Relaxed surfaces of TaNi8In4Te8 (P63/mmc)

Miller indices refer to the conventional cell with roughly a = 7.9 Å, c = 16.2 Å. A slab's termination, or an adsorbate's site, needn't be the most stable one. Unless it was free, the lattice is the bulk crystal's, which may come from another functional.

A (10-10) slab (16 In, 32 Ni, 4 Ta and 32 Te atoms), relaxed in r2SCAN+rVV10:
84
Lattice="7.8757 0 0 0 15.8838 0 0 0 30.8557" pbc="T T F"
In 0 3.971 8.121
In 3.938 3.971 8.099
Ni 1.955 2.614 8.883
Ni 5.921 2.614 8.883
Ni 1.955 5.328 8.883
Ni 5.921 5.328 8.883
Te 3.938 1.201 9.467
Te 3.938 6.741 9.467
Te 0 1.247 9.65
Te 0 6.695 9.65
Te 1.923 9.742 10.886
Te 5.953 9.742 10.886
Te 1.923 14.084 10.886
Te 5.953 14.084 10.886
In 1.981 3.971 11.08
In 5.894 3.971 11.08
Ni 3.938 2.419 11.825
Ni 3.938 5.523 11.825
Ni 0 2.5 11.858
Ni 0 5.441 11.858
Ta 3.938 8.136 11.904
Ta 3.938 15.69 11.904
Ni 3.938 10.611 12.156
Ni 3.938 13.215 12.156
Ni 0 10.539 12.263
Ni 0 13.286 12.263
Te 1.938 1.416 13.081
Te 5.938 1.416 13.081
Te 1.938 6.526 13.081
Te 5.938 6.526 13.081
In 1.985 11.913 13.34
In 5.891 11.913 13.34
In 0 3.971 14.129
In 3.938 3.971 14.075
Te 3.938 9.426 14.442
Te 3.938 14.4 14.442
Te 0 9.383 14.454
Te 0 14.443 14.454
Ni 2.009 2.607 15.285
Ni 5.867 2.607 15.285
Ni 2.009 5.335 15.285
Ni 5.867 5.335 15.285
Ni 1.929 10.549 15.571
Ni 5.946 10.549 15.571
Ni 1.929 13.276 15.571
Ni 5.946 13.276 15.571
Te 3.938 1.441 16.401
Te 0 1.484 16.413
Te 0 6.458 16.413
Te 3.938 6.501 16.401
In 3.938 11.913 16.727
In 0 11.913 16.78
In 1.953 3.971 17.515
In 5.923 3.971 17.515
Te 2 9.357 17.775
Te 5.876 9.357 17.775
Te 2 14.468 17.775
Te 5.876 14.468 17.775
Ni 3.938 2.598 18.592
Ni 3.938 5.344 18.592
Ni 0 2.669 18.7
Ni 0 5.273 18.7
Ta 0 0.194 18.952
Ta 0 7.748 18.952
Ni 0 10.361 19.031
Ni 3.938 10.442 18.998
Ni 3.938 13.383 18.998
Ni 0 13.465 19.031
In 1.957 11.913 19.776
In 5.919 11.913 19.776
Te 2.015 1.8 19.97
Te 5.861 1.8 19.97
Te 2.015 6.142 19.97
Te 5.861 6.142 19.97
Te 3.938 9.188 21.206
Te 3.938 14.637 21.206
Te 0 9.143 21.389
Te 0 14.683 21.389
Ni 1.983 10.556 21.973
Ni 5.893 10.556 21.973
Ni 1.983 13.27 21.973
Ni 5.893 13.27 21.973
In 3.938 11.913 22.735
In 0 11.913 22.757

A (0001) slab (8 In, 16 Ni, 2 Ta and 16 Te atoms), relaxed in r2SCAN+rVV10 with the first 13 atoms held:
42
Lattice="7.8757 0 0 -3.9379 6.8206 0 0 0 29.3358" pbc="T T F"
Te 2.025 1.169 12.448
Te 5.851 1.169 12.448
Te 3.938 4.482 12.448
Te 0 4.547 12.496
Ta 0 0 13.944
Te 0 2.338 15.439
Te 3.938 2.274 15.392
Te -1.913 5.651 15.439
Te 1.913 5.651 15.439
Ni 0 0 16.525
Ni 3.938 0.043 16.579
Ni 2.006 3.389 16.579
Ni 5.869 3.389 16.579
Te 1.968 1.136 7.504
Te 5.908 1.136 7.504
Te 0 4.547 7.482
Te 3.938 4.549 7.504
Ni 0 0 8.626
Ni -1.955 3.418 8.614
Ni 1.955 3.418 8.614
Ni 0 6.805 8.614
In 3.938 2.274 9.898
In 0 2.261 9.96
In -1.98 5.69 9.96
In 1.98 5.69 9.96
Ni -1.937 3.429 11.344
Ni 1.937 3.429 11.344
Ni 0 6.784 11.344
Ni 0 0 11.383
In 1.973 1.139 17.9
In 5.903 1.139 17.9
In 0 4.547 17.901
In 3.938 4.542 17.9
Ni 3.938 0.018 19.247
Ni 1.984 3.401 19.247
Ni 5.891 3.401 19.247
Ni 0 0 19.267
Te 3.938 2.274 20.379
Te 0 2.37 20.522
Te -1.886 5.636 20.522
Te 1.886 5.636 20.522
Ta 0 0 21.607

A (10-11) slab (16 In, 32 Ni, 4 Ta and 32 Te atoms), relaxed in r2SCAN+rVV10 with the first 34 atoms held:
84
Lattice="7.8757 0 0 3.9379 17.2863 0 0 0 27.9494" pbc="T T F"
Te 7.876 12.298 11.639
Te 3.938 12.368 11.598
Te 5.851 15.508 11.745
Te 9.901 15.508 11.745
Ni 7.876 2.202 12.135
Ni 3.938 2.235 12.195
Ni 5.869 10.837 12.154
Ni 9.882 10.837 12.154
Te 1.913 6.442 12.73
Te 5.963 6.442 12.73
In 3.938 9.144 12.71
In 7.876 9.152 12.692
Ta 3.938 4.606 13.214
In 3.938 0.069 13.717
In 7.876 0.061 13.736
Te 1.913 2.771 13.698
Te 5.963 2.771 13.698
Ni 3.938 6.978 14.232
Ni 7.876 7.01 14.293
Ni 5.944 15.662 14.273
Ni 9.807 15.662 14.273
Te 5.963 10.991 14.683
Te 9.789 10.991 14.683
Te 7.876 14.132 14.83
Te 3.938 14.201 14.789
Ni 2.006 0.831 15.328
Ni 5.869 0.831 15.328
Ni 3.938 9.532 15.329
Ni 7.876 9.466 15.347
In 1.987 7.811 15.816
In 5.889 7.811 15.816
Te 7.876 5.04 15.874
Te 3.938 5.058 15.952
Ta 3.938 11.904 16.347
In 3.938 2.529 7.936
In 7.876 2.496 7.987
Ni 1.956 0.968 8.2
Ni 5.919 0.968 8.2
Te 5.852 13.516 8.305
Te 9.9 13.516 8.305
Te 7.876 16.752 8.297
Ni 3.938 9.828 8.421
Te 3.938 16.705 8.488
Ni 3.938 12.127 9.136
Ni 7.876 12.265 9.097
Ni 1.954 3.41 9.249
Ni 5.922 3.41 9.249
Te 3.938 7.745 9.61
Te 7.876 7.89 9.581
In 6.089 10.463 9.596
In 9.662 10.463 9.596
Ta 7.876 14.558 9.989
Te 3.938 4.327 10.44
Te 7.876 4.252 10.571
In 1.987 1.305 10.772
In 5.889 1.305 10.772
Ni 7.876 16.911 10.988
Ni 3.938 16.979 11.034
Ni 1.98 8.35 11.106
Ni 5.895 8.35 11.106
Te 7.876 1.439 16.736
Te 3.938 1.419 16.807
In 5.919 16.007 16.889
In 9.833 16.007 16.889
Ni 3.938 14.299 17.32
Ni 7.876 14.278 17.282
Ni 1.967 5.608 17.416
Ni 5.909 5.608 17.416
Te 7.876 9.731 17.913
Te 3.938 9.685 18.029
Te 5.923 12.937 18.055
Te 9.829 12.937 18.055
Ni 1.928 8.195 18.323
Ni 5.948 8.195 18.323
Ni 3.938 16.776 18.398
Ni 7.876 16.893 18.488
In 7.876 6.541 18.711
In 3.938 6.639 18.665
Te 2.11 3.717 19.156
Te 5.765 3.717 19.156
Ta 7.876 1.861 19.413
Te 5.86 17.252 19.988
Te 9.891 17.252 19.988
Ni 7.876 4.216 20.177

A (10-12) slab (16 In, 32 Ni, 4 Ta and 32 Te atoms), relaxed in r2SCAN+rVV10 with the first 36 atoms held:
84
Lattice="7.8757 0 0 0 20.9374 0 0 0 26.9244" pbc="T T F"
In 0 6.075 11.737
Ni 2.006 7.843 11.729
Ni 5.869 7.843 11.729
Te 0 9.392 11.675
Te 3.938 9.47 11.656
In 3.938 6.062 11.753
Ni 2.006 18.284 11.762
Ni 5.869 18.284 11.762
Ni 3.938 3.539 12.557
Ni 0 3.552 12.624
Ni 0 14.008 12.557
Ni 3.938 14.077 12.559
In 1.951 15.796 12.608
In 5.925 15.796 12.608
Te 2.025 12.423 12.736
Te 5.851 12.423 12.736
Te 0 18.464 13.301
Te 3.938 18.458 13.381
Te 0 1.199 13.543
Te 3.938 1.192 13.623
Te 1.913 7.234 14.188
Te 5.963 7.234 14.188
In 1.987 3.86 14.317
In 5.889 3.86 14.317
Ni 3.938 16.104 14.3
Ni 0 5.579 14.365
Ni 3.938 5.648 14.368
Ni 0 16.117 14.368
Ni 1.932 1.372 15.162
Ni 5.944 1.372 15.162
Te 3.938 10.264 15.25
Ni 1.932 11.813 15.195
Ni 5.944 11.813 15.195
In 0 13.595 15.171
In 3.938 13.581 15.187
Te 0 10.186 15.268
Ni 3.938 8.009 7.856
Te 3.938 5.671 8.365
Te 0 5.937 8.388
Te 2.02 11.57 8.875
Te 5.856 11.57 8.875
In 1.817 8.284 9.195
In 6.059 8.284 9.195
Ni 3.938 10.007 9.241
Ni 0 10.155 9.265
Ni 3.938 20.451 9.482
Te 0 14.658 9.869
Ni 1.984 5.798 9.979
Ni 5.892 5.798 9.979
Te 3.938 14.574 10.023
Ni 2.004 16.156 10.09
Ni 5.872 16.156 10.09
In 3.938 17.819 10.216
In 0 17.732 10.261
Te 1.822 20.642 10.615
Te 6.053 20.642 10.615
Ta 0 12.084 10.811
Ta 3.938 1.483 10.941
Te 1.964 3.448 10.889
Te 5.912 3.448 10.889
Te 1.974 16.208 16.035
Te 5.902 16.208 16.035
Ta 0 18.173 15.984
Ta 3.938 7.572 16.113
Te 2.116 19.952 16.309
Te 5.76 19.952 16.309
In 0 1.838 16.708
In 3.938 1.924 16.664
Ni 1.934 3.501 16.834
Ni 5.942 3.501 16.834
Te 0 5.083 16.901
Ni 1.954 13.858 16.946
Ni 5.922 13.858 16.946
Te 3.938 4.998 17.056
Ni 0 20.142 17.442
Ni 3.938 9.501 17.66
Ni 0 9.649 17.683
In 2.121 11.372 17.729
In 5.755 11.372 17.729
Te 1.918 8.086 18.049
Te 5.958 8.086 18.049
Te 3.938 13.719 18.536
Te 0 13.985 18.559
Ni 0 11.647 19.069
